Relaxed crystal structures

MgTa2O6 (P42/mnm), relaxed in HSEsol:
{"group": "P4_2/mnm", "cell": {"a": 4.692, "c": 9.138}, "sites": [["Mg", "2a", 0, 0, 0], ["Ta", "4e", 0, 0, 0.3322], ["O", "4f", 0.311, 0.311, 0], ["O", "8j", 0.2976, 0.2976, 0.3242]]}
